Relaxed structures from a DFT study of Si at the coincidence interface of Mo(110) with N-terminated TiN(111)

They can include metastable forms and reference structures, such as a clean host or a free molecule. Learned potentials proposed many of the starting structures, and made any amorphous part.

A periodic cell (Mo82N52SiTi39), relaxed in r2SCAN with the first 40 atoms held:
174
Lattice="7.2762 2.5725 0 -1.819 12.8626 0 -0.2757 -3.5504 21.373" pbc="T T T"
Ti 0.015 -1.74 17.378
Ti 2.944 -1.738 17.407
Ti 1.447 0.794 17.412
Ti 4.363 0.821 17.388
Ti 2.827 3.326 17.446
Ti 5.783 3.336 17.439
Ti 4.052 11.103 17.44
Ti -0.108 3.313 17.484
Ti 4.223 5.902 17.507
Ti -0.28 8.522 17.497
Ti 1.272 5.947 17.57
Ti 2.655 8.497 17.606
Ti 5.615 8.504 17.551
N -0.018 -0.075 18.58
N 2.939 -0.001 18.638
N 1.364 2.379 18.619
N 4.292 2.438 18.578
N 1.493 -2.5 18.743
N 5.896 0.07 18.739
N 2.763 4.922 18.721
N 5.657 4.893 18.734
N -0.099 4.889 18.769
N 4.308 7.502 18.804
N 2.532 10.395 18.79
N 5.403 10.395 18.83
N 1.118 7.726 18.938
Mo 1.327 3.854 20.045
Mo 0.167 -1.526 20.117
Mo 2.932 -1.48 20.129
Mo 4.039 3.883 20.07
Mo 5.771 6.43 20.092
Mo 2.882 6.502 20.074
Mo -0.609 1.146 20.228
Mo 2.06 1.147 20.243
Mo 4.737 1.131 20.185
Mo -0.511 8.806 20.2
Mo 3.935 11.397 20.162
Mo 0.17 6.25 20.304
Mo 4.79 8.903 20.287
Mo 2.164 9.014 20.381
Mo 1.467 3.442 1.017
Mo 4.181 3.446 1.039
Mo 5.999 6.037 0.97
Mo 0.535 6.061 1.003
Mo 3.252 6.057 0.973
Mo 2.373 8.621 1.019
Mo 5.081 8.636 1.023
Mo 2.338 0.89 1.08
Mo 6.906 3.444 1.051
Mo -0.376 8.593 1.105
Mo -1.288 11.187 1.119
Mo 1.445 11.171 1.133
Mo 4.179 11.161 1.11
Mo 3.267 13.778 1.151
Mo 0.506 2.185 3.283
Mo 3.232 2.185 3.299
Mo 5.97 2.185 3.306
Mo -0.364 4.748 3.261
Mo 2.349 4.752 3.258
Mo 5.067 4.754 3.268
Mo 1.475 7.306 3.296
Mo 4.195 7.317 3.26
Mo 0.539 9.879 3.319
Mo 3.274 9.881 3.31
Mo 6.012 9.877 3.297
Mo -0.404 12.475 3.326
Mo 2.337 12.463 3.325
Mo 5.077 12.457 3.337
Mo 2.342 0.888 5.514
Mo 1.441 3.466 5.502
Mo 4.165 3.472 5.494
Mo 6.867 3.485 5.535
Mo 0.534 6.022 5.506
Mo 3.287 6.02 5.523
Mo 5.996 6.037 5.517
Mo -0.38 8.595 5.525
Mo 2.349 8.594 5.51
Mo 5.088 8.601 5.503
Mo -1.291 11.155 5.511
Mo 1.427 11.16 5.519
Mo 4.163 11.159 5.52
Mo 3.244 13.735 5.513
Mo 1.385 -0.43 7.723
Mo 5.96 2.138 7.672
Mo 3.258 2.192 7.73
Mo -0.333 4.756 7.736
Mo 2.39 4.791 7.726
Si 5.112 4.753 7.702
Mo 1.484 7.321 7.739
Mo 4.212 7.331 7.715
Mo 2.291 12.419 7.745
Mo 0.586 2.207 7.757
Mo -1.257 7.3 7.758
Mo 0.504 9.856 7.771
Mo 3.268 9.865 7.759
Mo 5.025 12.428 7.767
Mo 4.555 0.762 10.044
Mo 5.784 3.372 9.973
Mo 4.194 5.848 10.007
Mo 2.678 8.439 10.039
Mo -0.214 8.454 10.032
Mo 4.179 11.027 10.022
Mo -1.602 11.082 10.034
Mo 1.305 11.059 10.014
Mo 1.525 0.739 10.074
Mo -0.088 3.317 10.118
Mo 2.843 3.317 10.07
Mo 1.236 5.881 10.06
Mo 5.583 8.436 10.054
N 3.029 -0.052 11.277
N -0.003 -0.018 11.268
N 1.397 2.524 11.333
N 4.359 2.541 11.293
N 2.748 5.084 11.323
N 5.692 5.091 11.322
N 1.231 7.607 11.345
N 4.147 7.586 11.327
N -0.198 10.194 11.304
N 2.702 10.176 11.32
N 5.604 10.174 11.335
N 4.16 12.778 11.291
N -0.211 5.08 11.357
Ti 1.523 -0.926 12.507
Ti 2.891 1.675 12.54
Ti 5.856 1.666 12.501
Ti 2.636 11.926 12.524
Ti -0.06 1.677 12.564
Ti 1.313 4.236 12.581
Ti 4.275 4.245 12.569
Ti -0.201 6.774 12.616
Ti 2.734 6.779 12.599
Ti 5.657 6.788 12.606
Ti -1.71 9.34 12.556
Ti 1.223 9.339 12.585
Ti 4.147 9.336 12.598
N 0.063 -1.794 13.724
N 1.452 0.781 13.716
N 4.399 0.784 13.711
N 5.777 3.358 13.735
N 1.178 11.063 13.746
N -0.117 3.365 13.782
N 2.83 3.364 13.756
N 1.278 5.931 13.809
N 4.211 5.936 13.802
N -0.237 8.485 13.793
N 2.689 8.485 13.807
N 5.616 8.496 13.813
N 4.109 11.054 13.768
Ti 0.005 -0.079 14.971
Ti 2.946 -0.086 14.976
Ti 5.874 -0.089 14.992
Ti 1.382 2.481 14.981
Ti 4.339 2.492 14.983
Ti 2.768 5.051 15.032
Ti 5.712 5.055 15.004
Ti -0.286 10.198 15.015
Ti 2.655 10.196 15.046
Ti -0.171 5.048 15.063
Ti 1.241 7.63 15.096
Ti 4.166 7.633 15.089
Ti 5.592 10.202 15.072
N 1.483 -0.926 16.181
N 4.417 -0.925 16.211
N -0.065 1.632 16.207
N 2.881 1.639 16.18
N 5.824 1.645 16.174
N 4.269 4.203 16.236
N -1.741 9.358 16.247
N 1.32 4.207 16.282
N -0.208 6.77 16.337
N 2.723 6.772 16.34
N 5.661 6.77 16.306
N 4.123 9.343 16.333
N 1.202 9.35 16.299

A periodic cell (Mo82N52SiTi39), relaxed in r2SCAN with the first 40 atoms held:
174
Lattice="7.2762 2.5725 0 -1.819 12.8626 0 -0.2757 -3.5504 21.373" pbc="T T T"
Ti 0.015 -1.74 17.378
Ti 2.944 -1.738 17.407
Ti 1.447 0.794 17.412
Ti 4.363 0.821 17.388
Ti 2.827 3.326 17.446
Ti 5.783 3.336 17.439
Ti 4.052 11.103 17.44
Ti -0.108 3.313 17.484
Ti 4.223 5.902 17.507
Ti -0.28 8.522 17.497
Ti 1.272 5.947 17.57
Ti 2.655 8.497 17.606
Ti 5.615 8.504 17.551
N -0.018 -0.075 18.58
N 2.939 -0.001 18.638
N 1.364 2.379 18.619
N 4.292 2.438 18.578
N 1.493 -2.5 18.743
N 5.896 0.07 18.739
N 2.763 4.922 18.721
N 5.657 4.893 18.734
N -0.099 4.889 18.769
N 4.308 7.502 18.804
N 2.532 10.395 18.79
N 5.403 10.395 18.83
N 1.118 7.726 18.938
Mo 1.327 3.854 20.045
Mo 0.167 -1.526 20.117
Mo 2.932 -1.48 20.129
Mo 4.039 3.883 20.07
Mo 5.771 6.43 20.092
Mo 2.882 6.502 20.074
Mo -0.609 1.146 20.228
Mo 2.06 1.147 20.243
Mo 4.737 1.131 20.185
Mo -0.511 8.806 20.2
Mo 3.935 11.397 20.162
Mo 0.17 6.25 20.304
Mo 4.79 8.903 20.287
Mo 2.164 9.014 20.381
Mo 1.479 3.441 1.008
Mo 4.194 3.443 1.037
Mo 6.92 3.439 1.049
Mo 6.011 6.034 0.97
Mo 0.543 6.058 1.008
Mo 3.265 6.056 0.97
Mo 2.383 8.62 1.022
Mo 5.094 8.638 1.021
Mo 2.355 0.886 1.081
Mo -0.363 8.593 1.106
Mo -1.27 11.182 1.122
Mo 1.464 11.163 1.133
Mo 4.194 11.158 1.112
Mo 3.285 13.767 1.152
Mo 0.537 2.181 3.277
Mo 3.259 2.179 3.293
Mo 6.001 2.177 3.305
Mo -0.336 4.754 3.26
Mo 2.381 4.757 3.254
Mo 5.095 4.754 3.266
Mo 1.497 7.317 3.288
Mo 4.221 7.322 3.265
Mo 0.567 9.876 3.335
Mo 3.303 9.88 3.324
Mo 6.039 9.883 3.308
Mo -0.364 12.455 3.316
Mo 2.369 12.457 3.329
Mo 5.106 12.451 3.346
Mo 2.377 0.881 5.511
Mo 1.482 3.471 5.487
Mo 4.208 3.471 5.476
Mo 6.931 3.462 5.495
Mo 0.585 6.035 5.508
Mo 3.315 6.046 5.502
Mo 6.041 6.039 5.503
Mo 2.403 8.596 5.528
Mo 5.142 8.611 5.521
Mo 1.457 11.146 5.543
Mo -1.263 11.152 5.53
Mo 4.206 11.161 5.545
Mo 3.279 13.731 5.518
Mo -0.338 8.592 5.552
Mo 1.403 -0.443 7.735
Mo 5.971 2.148 7.701
Mo 0.611 2.2 7.737
Mo 3.288 2.174 7.712
Mo -0.243 4.782 7.724
Mo 2.489 4.79 7.708
Mo 5.194 4.786 7.728
Mo 4.307 7.352 7.73
Mo 2.31 12.412 7.749
Mo 1.568 7.322 7.761
Mo 0.536 9.834 7.838
Mo 3.313 9.865 7.78
Mo 5.044 12.433 7.782
Mo -1.167 7.32 7.853
Mo 1.196 5.851 10.022
Mo 5.542 8.419 10.042
Mo 2.689 8.471 10.021
Mo -1.618 11.087 10.044
Mo 1.337 11.094 10.016
Mo 4.172 11.062 10.022
Mo 1.546 0.749 10.069
Mo 4.539 0.763 10.056
Mo -0.196 3.311 10.062
Mo 2.787 3.316 10.057
Mo 5.806 3.309 10.054
Mo 4.138 5.893 10.058
Si -0.222 8.451 10.107
N 1.09 7.684 11.239
N -0.208 10.049 11.246
N 3.017 -0.053 11.299
N 0.03 -0.03 11.288
N 1.328 2.538 11.314
N 4.318 2.546 11.294
N -0.237 5.058 11.344
N 2.699 5.079 11.332
N 5.646 5.093 11.334
N 2.698 10.184 11.325
N 5.692 10.244 11.3
N 4.146 12.788 11.306
N 4.126 7.619 11.351
Ti 1.501 -0.959 12.461
Ti 2.871 1.673 12.535
Ti 5.828 1.669 12.521
Ti 2.676 6.809 12.549
Ti 2.622 11.927 12.541
Ti -0.083 1.685 12.563
Ti 1.294 4.229 12.589
Ti 4.235 4.251 12.569
Ti -0.22 6.777 12.615
Ti 5.633 6.792 12.614
Ti 1.208 9.347 12.605
Ti -1.737 9.355 12.59
Ti 4.156 9.363 12.562
N 0.057 -1.783 13.728
N 1.438 0.778 13.712
N 4.385 0.787 13.718
N 5.756 3.362 13.733
N 1.162 11.071 13.746
N -0.14 3.367 13.784
N 2.808 3.361 13.754
N 1.267 5.938 13.803
N 4.182 5.942 13.791
N -0.245 8.485 13.807
N 2.682 8.482 13.797
N 5.594 8.5 13.812
N 4.096 11.049 13.776
Ti -0.002 -0.078 14.967
Ti 2.937 -0.09 14.974
Ti 5.873 -0.094 14.991
Ti 1.364 2.498 14.989
Ti 4.321 2.497 14.979
Ti 5.709 5.048 15.012
Ti 2.753 5.054 15.021
Ti -0.287 10.204 15.026
Ti 2.644 10.19 15.03
Ti -0.185 5.056 15.053
Ti 1.231 7.624 15.113
Ti 4.147 7.631 15.075
Ti 5.583 10.199 15.076
N 1.477 -0.924 16.182
N 4.413 -0.925 16.21
N -0.07 1.63 16.208
N 2.872 1.638 16.177
N 5.815 1.646 16.173
N 4.26 4.207 16.236
N -1.746 9.358 16.248
N 1.311 4.21 16.284
N -0.216 6.769 16.339
N 2.719 6.772 16.338
N 5.653 6.773 16.301
N 1.201 9.349 16.297
N 4.119 9.342 16.332

A periodic cell (Mo83N52SiTi39), relaxed in r2SCAN with the first 40 atoms held:
175
Lattice="7.2762 2.5725 0 -1.819 12.8626 0 -0.2757 -3.5504 21.373" pbc="T T T"
Ti 0.015 -1.74 17.378
Ti 2.944 -1.738 17.407
Ti 1.447 0.794 17.412
Ti 4.363 0.821 17.388
Ti 2.827 3.326 17.446
Ti 5.783 3.336 17.439
Ti 4.052 11.103 17.44
Ti -0.108 3.313 17.484
Ti 4.223 5.902 17.507
Ti -0.28 8.522 17.497
Ti 1.272 5.947 17.57
Ti 2.655 8.497 17.606
Ti 5.615 8.504 17.551
N -0.018 -0.075 18.58
N 2.939 -0.001 18.638
N 1.364 2.379 18.619
N 4.292 2.438 18.578
N 1.493 -2.5 18.743
N 5.896 0.07 18.739
N 2.763 4.922 18.721
N 5.657 4.893 18.734
N -0.099 4.889 18.769
N 4.308 7.502 18.804
N 2.532 10.395 18.79
N 5.403 10.395 18.83
N 1.118 7.726 18.938
Mo 1.327 3.854 20.045
Mo 0.167 -1.526 20.117
Mo 2.932 -1.48 20.129
Mo 4.039 3.883 20.07
Mo 5.771 6.43 20.092
Mo 2.882 6.502 20.074
Mo -0.609 1.146 20.228
Mo 2.06 1.147 20.243
Mo 4.737 1.131 20.185
Mo -0.511 8.806 20.2
Mo 3.935 11.397 20.162
Mo 0.17 6.25 20.304
Mo 4.79 8.903 20.287
Mo 2.164 9.014 20.381
Mo 1.462 3.447 1.006
Mo 6.897 3.448 1.034
Mo 4.173 3.453 1.028
Mo 5.997 6.037 0.966
Mo 0.529 6.059 1
Mo 3.246 6.061 0.956
Mo 2.366 8.624 1.011
Mo 5.079 8.642 1.008
Mo 2.331 0.898 1.073
Mo -0.384 8.599 1.088
Mo -1.295 11.193 1.107
Mo 1.443 11.172 1.112
Mo 4.173 11.166 1.098
Mo 3.256 13.783 1.141
Mo 2.34 4.756 3.248
Mo 5.052 4.761 3.234
Mo 1.457 7.333 3.247
Mo 4.195 7.33 3.229
Mo 0.5 2.196 3.275
Mo 3.209 2.192 3.296
Mo 5.94 2.185 3.275
Mo -0.359 4.758 3.253
Mo 0.527 9.888 3.293
Mo 3.267 9.895 3.28
Mo 6.006 9.888 3.278
Mo -0.405 12.465 3.281
Mo 2.319 12.469 3.307
Mo 5.064 12.459 3.307
Mo 6.837 3.406 5.399
Mo 3.286 6.111 5.399
Mo 2.314 0.885 5.494
Mo 4.123 3.484 5.503
Mo 5.993 6.049 5.489
Mo 0.553 6.061 5.49
Mo -0.396 8.614 5.486
Mo 2.349 8.639 5.469
Mo 5.089 8.638 5.465
Mo -1.324 11.148 5.48
Mo 1.411 11.167 5.49
Mo 4.144 11.178 5.497
Mo 3.219 13.724 5.485
Mo 1.431 3.489 5.572
Mo 0.296 1.778 7.59
Mo 1.36 -0.53 7.718
Mo 5.886 2.044 7.698
Mo 3.268 2.087 7.711
Mo 5.163 4.777 7.715
Mo -0.409 4.869 7.694
Mo 2.749 5.262 7.746
Mo 1.423 7.448 7.705
Mo 4.214 7.484 7.713
Mo 2.252 12.403 7.73
Mo -1.285 7.363 7.752
Mo 0.482 9.874 7.761
Mo 3.244 9.903 7.752
Mo 5.001 12.412 7.755
Si 1.45 3.548 8.436
Mo 4.543 0.736 10.047
Mo 5.875 3.285 10.044
Mo 1.248 5.885 10.025
Mo -0.212 8.459 10.039
Mo 2.684 8.471 10.046
Mo -1.6 11.069 10.033
Mo 1.293 11.076 10.037
Mo 4.184 11.057 10.044
Mo 1.599 0.835 10.064
Mo -0.219 3.339 10.146
Mo 4.223 5.935 10.127
Mo 5.59 8.462 10.056
Mo 2.978 3.377 10.269
N 3.03 -0.061 11.306
N 0.087 -0.041 11.287
N 1.237 7.593 11.33
N -0.197 10.196 11.321
N 2.7 10.182 11.328
N 5.61 10.18 11.348
N 4.166 12.787 11.313
N 1.382 2.533 11.361
N 4.452 2.47 11.358
N 5.69 5.032 11.397
N -0.194 5.072 11.356
N 2.737 5.135 11.373
N 4.148 7.654 11.37
Ti 1.538 -0.923 12.524
Ti 5.864 1.647 12.549
Ti 2.651 11.912 12.537
Ti -0.043 1.657 12.584
Ti 2.921 1.662 12.552
Ti 1.334 4.218 12.607
Ti 4.282 4.248 12.606
Ti -0.193 6.77 12.619
Ti 2.732 6.783 12.624
Ti 5.662 6.792 12.604
Ti -1.698 9.339 12.571
Ti 1.226 9.335 12.589
Ti 4.151 9.344 12.611
N 0.082 -1.797 13.744
N 1.467 0.78 13.735
N 4.411 0.773 13.739
N -0.115 3.368 13.794
N 2.839 3.359 13.777
N 5.795 3.354 13.762
N 1.278 5.93 13.821
N 4.218 5.941 13.822
N -0.228 8.481 13.8
N 2.692 8.487 13.818
N 5.622 8.495 13.824
N 1.188 11.057 13.757
N 4.117 11.057 13.782
Ti 0.02 -0.083 14.997
Ti 2.95 -0.087 14.988
Ti 5.886 -0.096 15.008
Ti 1.391 2.481 14.995
Ti 4.345 2.495 14.996
Ti 2.766 5.057 15.046
Ti 5.72 5.058 15.018
Ti -0.28 10.197 15.023
Ti -0.167 5.06 15.085
Ti 1.245 7.631 15.107
Ti 4.17 7.638 15.101
Ti 2.659 10.194 15.053
Ti 5.594 10.205 15.076
N 1.491 -0.928 16.191
N 4.421 -0.925 16.217
N -0.063 1.632 16.215
N 2.886 1.637 16.189
N 5.825 1.643 16.181
N 4.272 4.204 16.244
N 1.321 4.207 16.288
N -0.209 6.774 16.343
N 2.724 6.776 16.346
N 5.663 6.771 16.309
N 4.127 9.346 16.339
N -1.736 9.356 16.255
N 1.206 9.35 16.305

A periodic cell (Mo82N52SiTi39), relaxed in r2SCAN with the first 40 atoms held:
174
Lattice="7.2762 2.5725 0 -1.819 12.8626 0 -0.2757 -3.5504 21.373" pbc="T T T"
Ti 0.015 -1.74 17.378
Ti 2.944 -1.738 17.407
Ti 1.447 0.794 17.412
Ti 4.363 0.821 17.388
Ti 2.827 3.326 17.446
Ti 5.783 3.336 17.439
Ti 4.052 11.103 17.44
Ti -0.108 3.313 17.484
Ti 4.223 5.902 17.507
Ti -0.28 8.522 17.497
Ti 1.272 5.947 17.57
Ti 2.655 8.497 17.606
Ti 5.615 8.504 17.551
N -0.018 -0.075 18.58
N 2.939 -0.001 18.638
N 1.364 2.379 18.619
N 4.292 2.438 18.578
N 1.493 -2.5 18.743
N 5.896 0.07 18.739
N 2.763 4.922 18.721
N 5.657 4.893 18.734
N -0.099 4.889 18.769
N 4.308 7.502 18.804
N 2.532 10.395 18.79
N 5.403 10.395 18.83
N 1.118 7.726 18.938
Mo 1.327 3.854 20.045
Mo 0.167 -1.526 20.117
Mo 2.932 -1.48 20.129
Mo 4.039 3.883 20.07
Mo 5.771 6.43 20.092
Mo 2.882 6.502 20.074
Mo -0.609 1.146 20.228
Mo 2.06 1.147 20.243
Mo 4.737 1.131 20.185
Mo -0.511 8.806 20.2
Mo 3.935 11.397 20.162
Mo 0.17 6.25 20.304
Mo 4.79 8.903 20.287
Mo 2.164 9.014 20.381
Mo 1.462 3.443 1.008
Mo 6.899 3.446 1.048
Mo 4.177 3.452 1.041
Mo 5.996 6.04 0.968
Mo 0.528 6.062 1.015
Mo 3.249 6.059 0.971
Mo 2.367 8.622 1.022
Mo 5.077 8.641 1.018
Mo 2.337 0.894 1.081
Mo -0.379 8.597 1.103
Mo -1.289 11.189 1.122
Mo 1.445 11.171 1.127
Mo 4.174 11.162 1.116
Mo 3.264 13.777 1.148
Mo 0.497 2.201 3.293
Mo 3.225 2.19 3.297
Mo 5.966 2.188 3.303
Mo -0.367 4.756 3.259
Mo 2.35 4.764 3.256
Mo 5.061 4.761 3.268
Mo 1.462 7.317 3.283
Mo 4.192 7.325 3.26
Mo 0.539 9.874 3.335
Mo 3.27 9.886 3.306
Mo 6 9.884 3.297
Mo -0.402 12.468 3.309
Mo 2.331 12.466 3.326
Mo 5.074 12.458 3.339
Mo 2.33 0.888 5.511
Mo 1.436 3.482 5.493
Mo 4.163 3.478 5.479
Mo 6.886 3.475 5.504
Mo 0.542 6.036 5.502
Mo 3.269 6.046 5.51
Mo 5.973 6.063 5.535
Mo -0.395 8.594 5.528
Mo 2.364 8.588 5.531
Mo 5.082 8.603 5.512
Mo -1.315 11.168 5.515
Mo 1.411 11.167 5.519
Mo 4.151 11.17 5.519
Mo 3.237 13.741 5.513
Mo 1.354 -0.438 7.728
Mo 5.923 2.148 7.705
Mo 0.572 2.222 7.738
Mo 3.235 2.178 7.7
Mo -0.304 4.801 7.729
Mo 2.438 4.825 7.718
Mo 5.145 4.806 7.741
Mo 1.473 7.34 7.74
Si 4.214 7.389 7.742
Mo 2.267 12.423 7.749
Mo -1.287 7.277 7.757
Mo 0.479 9.847 7.769
Mo 3.226 9.881 7.752
Mo 5.009 12.415 7.765
Mo 4.568 0.782 10.038
Mo 4.175 5.908 10.005
Mo -0.209 8.446 10.031
Mo 2.724 8.421 10.002
Mo 4.194 11.015 10.037
Mo -1.591 11.058 10.008
Mo 1.295 11.053 10.028
Mo 1.601 0.759 10.054
Mo -0.158 3.324 10.075
Mo 2.827 3.292 10.055
Mo 5.867 3.303 10.065
Mo 1.255 5.878 10.066
Mo 5.582 8.453 10.051
N 3.05 -0.063 11.286
N 0.08 -0.048 11.28
N 1.366 2.534 11.315
N 4.357 2.548 11.286
N -0.207 5.066 11.345
N 2.763 5.085 11.324
N 5.662 5.105 11.314
N 1.254 7.616 11.331
N -0.197 10.183 11.308
N 2.707 10.153 11.313
N 5.61 10.167 11.341
N 4.172 12.774 11.284
N 4.15 7.618 11.365
Ti 1.525 -0.924 12.513
Ti 2.902 1.676 12.522
Ti 5.852 1.653 12.503
Ti 2.649 11.914 12.522
Ti -0.054 1.675 12.555
Ti 1.323 4.23 12.586
Ti 4.265 4.248 12.567
Ti -0.201 6.768 12.6
Ti 2.728 6.781 12.616
Ti 5.655 6.787 12.607
Ti -1.699 9.34 12.568
Ti 1.233 9.334 12.583
Ti 4.15 9.334 12.614
N 0.068 -1.796 13.727
N 1.46 0.783 13.714
N 4.403 0.783 13.711
N 5.782 3.355 13.725
N 1.183 11.06 13.746
N -0.114 3.363 13.779
N 2.83 3.358 13.752
N 1.275 5.929 13.809
N 4.215 5.933 13.805
N -0.228 8.48 13.794
N 2.692 8.485 13.814
N 5.622 8.494 13.817
N 4.113 11.057 13.771
Ti 0.008 -0.082 14.97
Ti 2.952 -0.089 14.976
Ti 5.879 -0.092 14.995
Ti 1.383 2.48 14.978
Ti 4.339 2.498 14.976
Ti 2.769 5.048 15.029
Ti 5.716 5.051 15.001
Ti -0.28 10.198 15.019
Ti 2.657 10.197 15.049
Ti -0.168 5.049 15.063
Ti 1.243 7.627 15.097
Ti 4.169 7.629 15.092
Ti 5.593 10.202 15.066
N 1.485 -0.925 16.182
N 4.419 -0.924 16.212
N -0.063 1.63 16.206
N 2.883 1.639 16.179
N 5.823 1.645 16.172
N 4.271 4.202 16.236
N -1.739 9.358 16.247
N 1.321 4.204 16.28
N -0.208 6.77 16.337
N 2.722 6.771 16.341
N 5.662 6.769 16.306
N 1.205 9.348 16.299
N 4.127 9.342 16.335

A periodic cell (Mo82N52SiTi39), relaxed in r2SCAN with the first 40 atoms held:
174
Lattice="7.2762 2.5725 0 -1.819 12.8626 0 -0.2757 -3.5504 21.373" pbc="T T T"
Ti 0.015 -1.74 17.378
Ti 2.944 -1.738 17.407
Ti 1.447 0.794 17.412
Ti 4.363 0.821 17.388
Ti 2.827 3.326 17.446
Ti 5.783 3.336 17.439
Ti 4.052 11.103 17.44
Ti -0.108 3.313 17.484
Ti 4.223 5.902 17.507
Ti -0.28 8.522 17.497
Ti 1.272 5.947 17.57
Ti 2.655 8.497 17.606
Ti 5.615 8.504 17.551
N -0.018 -0.075 18.58
N 2.939 -0.001 18.638
N 1.364 2.379 18.619
N 4.292 2.438 18.578
N 1.493 -2.5 18.743
N 5.896 0.07 18.739
N 2.763 4.922 18.721
N 5.657 4.893 18.734
N -0.099 4.889 18.769
N 4.308 7.502 18.804
N 2.532 10.395 18.79
N 5.403 10.395 18.83
N 1.118 7.726 18.938
Mo 1.327 3.854 20.045
Mo 0.167 -1.526 20.117
Mo 2.932 -1.48 20.129
Mo 4.039 3.883 20.07
Mo 5.771 6.43 20.092
Mo 2.882 6.502 20.074
Mo -0.609 1.146 20.228
Mo 2.06 1.147 20.243
Mo 4.737 1.131 20.185
Mo -0.511 8.806 20.2
Mo 3.935 11.397 20.162
Mo 0.17 6.25 20.304
Mo 4.79 8.903 20.287
Mo 2.164 9.014 20.381
Mo 1.465 3.444 1.009
Mo 4.176 3.447 1.035
Mo 5.996 6.038 0.971
Mo 0.53 6.06 1.008
Mo 3.249 6.059 0.98
Mo 2.37 8.623 1.019
Mo 5.077 8.64 1.019
Mo 2.336 0.892 1.079
Mo 6.9 3.449 1.053
Mo -0.381 8.593 1.108
Mo -1.29 11.189 1.12
Mo 1.446 11.168 1.131
Mo 4.177 11.164 1.11
Mo 3.263 13.777 1.15
Mo 0.505 2.19 3.279
Mo 3.22 2.198 3.309
Mo 5.965 2.189 3.305
Mo -0.364 4.755 3.255
Mo 2.35 4.76 3.26
Mo 5.062 4.761 3.271
Mo 1.464 7.317 3.286
Mo 4.187 7.321 3.263
Mo 0.536 9.88 3.324
Mo 3.276 9.875 3.324
Mo 6.006 9.883 3.294
Mo -0.398 12.467 3.309
Mo 2.333 12.466 3.325
Mo 5.072 12.459 3.336
Mo 2.337 0.89 5.513
Mo 1.415 3.496 5.526
Mo 4.162 3.481 5.487
Mo 6.886 3.469 5.492
Mo 0.539 6.036 5.514
Mo 3.272 6.039 5.51
Mo 5.996 6.048 5.511
Mo -0.386 8.601 5.521
Mo 2.343 8.595 5.517
Mo 5.098 8.591 5.525
Mo -1.311 11.165 5.513
Mo 1.417 11.166 5.522
Mo 4.148 11.168 5.522
Mo 3.239 13.739 5.513
Mo 1.36 -0.433 7.728
Mo 0.569 2.21 7.727
Mo 3.251 2.186 7.706
Mo 5.934 2.155 7.7
Si -0.315 4.823 7.736
Mo 2.433 4.804 7.734
Mo 5.153 4.81 7.738
Mo -1.289 7.323 7.744
Mo 1.465 7.3 7.746
Mo 4.219 7.353 7.726
Mo 0.495 9.849 7.77
Mo 3.245 9.858 7.763
Mo 2.266 12.423 7.753
Mo 5.013 12.427 7.762
Mo 4.578 0.784 10.036
Mo -0.171 3.354 9.992
Mo -0.201 8.436 10.047
Mo 2.682 8.444 10.036
Mo 5.623 8.414 10.006
Mo 1.299 11.047 10.014
Mo 4.185 11.034 10.033
Mo -1.598 11.067 10.014
Mo 1.606 0.759 10.064
Mo 2.814 3.307 10.069
Mo 5.846 3.289 10.065
Mo 1.25 5.883 10.074
Mo 4.189 5.889 10.07
N 3.053 -0.068 11.283
N 0.078 -0.04 11.278
N 4.346 2.543 11.293
N 1.331 2.554 11.291
N 2.738 5.074 11.345
N 5.705 5.1 11.315
N 4.166 7.628 11.331
N 5.611 10.146 11.323
N -0.194 10.188 11.305
N 2.705 10.172 11.321
N 4.169 12.779 11.292
N -0.2 5.064 11.363
N 1.238 7.605 11.351
Ti 1.523 -0.927 12.512
Ti -0.056 1.679 12.546
Ti 2.903 1.671 12.528
Ti 5.854 1.659 12.506
Ti 2.644 11.921 12.528
Ti 1.318 4.23 12.595
Ti 4.267 4.241 12.573
Ti -0.198 6.766 12.623
Ti 2.726 6.779 12.6
Ti 5.661 6.786 12.607
Ti -1.7 9.331 12.554
Ti 1.232 9.339 12.592
Ti 4.159 9.335 12.593
N 0.068 -1.796 13.724
N 1.458 0.781 13.712
N 4.403 0.783 13.712
N 5.782 3.356 13.726
N 1.182 11.061 13.748
N -0.116 3.362 13.785
N 2.831 3.358 13.753
N 1.279 5.93 13.813
N 4.213 5.933 13.8
N -0.232 8.485 13.793
N 2.696 8.483 13.81
N 5.619 8.495 13.818
N 4.114 11.054 13.768
Ti 0.007 -0.075 14.97
Ti 2.951 -0.089 14.975
Ti 5.881 -0.093 14.993
Ti 1.384 2.478 14.979
Ti 4.338 2.495 14.975
Ti 2.768 5.049 15.027
Ti 5.715 5.05 15.002
Ti -0.281 10.198 15.02
Ti 2.657 10.196 15.046
Ti -0.169 5.05 15.07
Ti 1.242 7.627 15.093
Ti 4.17 7.63 15.091
Ti 5.593 10.203 15.072
N 1.485 -0.925 16.181
N 4.42 -0.924 16.212
N -0.063 1.631 16.207
N 2.882 1.639 16.179
N 5.823 1.645 16.172
N 4.271 4.201 16.236
N -1.74 9.358 16.246
N 1.32 4.205 16.282
N -0.208 6.77 16.339
N 2.723 6.772 16.34
N 5.662 6.769 16.305
N 1.205 9.348 16.299
N 4.125 9.342 16.334
